Relaxed structures: R-3m MoB2(10-14) on Fm-3m TiN(100)

2 cells of MoB2(10-14) on 5 of TiN(100), with [1-210] along [011]; the film is strained by −0.5% and −3.9% in the plane and +1.1% along its normal. The learned potential PET-MAD placed the film on the substrate, for up to three pairs of terminations. DFT then relaxed up to 6 Å on each side of the interface, with the rest of the substrate held and the rest of the film rigid, and the same atoms of each slab alone.

The interface (40 B, 20 Mo, 30 N and 30 Ti atoms), relaxed in r2SCAN+rVV10:
120
Lattice="2.9929 0 0 0 14.9645 0 0 0 38.4" pbc="T T F"
N 0.001 0 7.62
N 0.001 2.993 7.62
N 0.001 5.985 7.62
N 0.001 8.978 7.62
N 0.001 11.971 7.62
Ti 1.496 1.494 7.802
Ti 1.496 4.487 7.802
Ti 1.496 7.48 7.802
Ti 1.496 10.473 7.802
Ti 1.496 13.466 7.802
N 1.496 1.495 9.783
Ti 2.991 2.991 9.803
N 1.496 4.488 9.783
Ti 2.991 5.984 9.803
N 1.496 7.48 9.783
Ti 2.991 8.977 9.803
N 1.496 10.473 9.783
Ti 2.991 11.969 9.803
N 1.496 13.466 9.783
Ti 2.991 14.962 9.803
N 2.992 -0.001 11.913
Ti 1.494 1.496 11.883
N 2.992 2.992 11.913
Ti 1.494 4.489 11.883
N 2.992 5.984 11.913
Ti 1.494 7.482 11.883
N 2.992 8.977 11.913
Ti 1.494 10.475 11.883
N 2.992 11.97 11.913
Ti 1.494 13.468 11.883
Ti 2.992 0.006 14.005
N 1.495 1.498 14.019
N 1.495 4.488 14.018
Ti 2.991 5.968 14.039
N 1.495 7.471 14.025
Ti 2.992 8.967 14.011
N 1.495 10.467 13.969
Ti 2.991 11.965 13.983
N 1.495 13.468 13.969
Ti 2.992 3.003 14.051
N 2.992 8.983 16.105
Ti 1.495 10.486 16.067
N 2.992 11.965 16.101
Ti 1.495 13.446 16.066
N 2.992 14.946 16.108
Ti 1.495 1.476 16.152
N 2.992 2.984 16.204
Ti 1.495 4.503 16.156
N 2.992 5.987 16.201
Ti 1.495 7.469 16.175
N 1.496 10.541 18.095
N 1.496 13.395 18.098
Ti 2.992 9.098 18.168
Ti 2.992 14.832 18.178
N 1.496 1.391 18.261
Ti 2.992 2.988 18.295
N 1.495 4.487 18.276
N 1.496 7.575 18.286
Ti 2.992 11.973 18.305
Ti 2.992 5.973 18.404
Mo 1.496 0.863 20.431
Mo 1.496 8.16 20.433
B 0 9.931 20.441
B 2.993 14.05 20.498
B 0 2.539 20.601
B 0 6.483 20.672
B 1.496 2.93 21.244
B 1.496 10.325 21.158
Mo 0 12.04 21.428
B 1.496 13.802 21.401
Mo 0 4.574 21.554
B 1.496 6.275 21.552
B 1.496 0.109 22.748
Mo 0 1.844 22.788
B 1.496 7.601 22.793
Mo 0 9.316 22.758
B 1.496 11.041 22.832
B 1.496 3.558 22.924
B 0 3.904 23.723
B 0 11.397 23.652
Mo 1.496 13.143 23.747
Mo 1.496 5.67 23.806
B 0 7.414 23.844
B 0 14.887 23.82
B 0 1.21 25.107
B 0 8.707 25.103
Mo 1.497 10.435 25.137
Mo 1.496 2.946 25.161
B 2.993 12.178 25.231
B 2.993 4.692 25.267
B 1.496 5.034 26.055
Mo 2.992 6.782 26.123
B 1.496 12.516 26.055
Mo 2.992 14.264 26.123
B 1.497 1.034 26.188
B 1.497 8.516 26.188
B 1.497 2.354 27.451
Mo 0.001 4.083 27.503
B 1.497 9.836 27.451
Mo 0.001 11.566 27.503
B 1.496 5.842 27.605
B 1.496 13.324 27.605
B 2.992 6.184 28.418
B 2.992 13.666 28.418
Mo 1.497 0.43 28.488
B 2.993 2.141 28.53
Mo 1.497 7.912 28.488
B 2.993 9.624 28.53
Mo 1.497 5.172 29.774
Mo 1.497 12.654 29.774
B 0 3.492 29.913
B 0 10.974 29.913
B 2.992 6.785 30.197
B 2.992 14.267 30.197
B 1.497 3.106 30.612
B 1.497 10.588 30.612
Mo 0 1.449 30.709
Mo 0 8.931 30.709
B 1.496 7.25 30.8
B 1.496 14.732 30.8

The strained slab of R-3m MoB2(10-14) alone (40 B and 20 Mo atoms), relaxed in r2SCAN+rVV10:
60
Lattice="2.9929 0 0 0 14.9645 0 0 0 24" pbc="T T F"
B 0.002 2.451 6.821
B 0.002 9.933 6.821
Mo 1.499 0.758 6.942
Mo 1.499 8.241 6.942
B 0.002 6.585 6.981
B 0.002 14.068 6.981
B 1.499 2.985 7.272
B 1.499 10.467 7.272
B 1.499 6.223 7.738
B 1.499 13.706 7.738
Mo 0.002 4.519 7.865
Mo 0.002 12.001 7.865
B 1.499 0.095 9.101
B 1.499 7.577 9.101
Mo 0.002 1.826 9.163
B 1.498 3.529 9.22
Mo 0.002 9.308 9.163
B 1.498 11.011 9.22
B 0.002 3.906 10.024
B 0.002 11.388 10.024
Mo 1.498 5.645 10.162
B 0.002 7.386 10.176
Mo 1.498 13.127 10.162
B 0.002 14.869 10.176
B 0.002 1.201 11.447
B 0.002 8.683 11.447
Mo 1.499 2.932 11.504
Mo 1.499 10.415 11.504
B 0.002 4.66 11.607
B 0.002 12.143 11.607
B 1.498 5.019 12.407
B 1.498 12.502 12.407
B 1.499 1.019 12.54
Mo 0.002 6.767 12.475
B 1.499 8.502 12.54
Mo 0.002 14.25 12.475
B 1.499 2.339 13.803
B 1.499 9.822 13.803
Mo 0.003 4.069 13.855
Mo 0.003 11.551 13.855
B 1.498 5.828 13.957
B 1.498 13.31 13.957
Mo 1.499 0.416 14.84
B 0.001 6.17 14.77
Mo 1.499 7.898 14.84
B 0.001 13.652 14.77
B 0.002 2.127 14.882
B 0.002 9.609 14.882
Mo 1.499 5.158 16.127
Mo 1.499 12.64 16.127
B 0.002 3.477 16.265
B 0.002 10.96 16.265
B 0.001 6.771 16.549
B 0.001 14.253 16.549
B 1.499 3.092 16.965
B 1.499 10.574 16.965
Mo 0.002 1.434 17.061
Mo 0.002 8.917 17.061
B 1.498 7.235 17.152
B 1.498 14.717 17.152
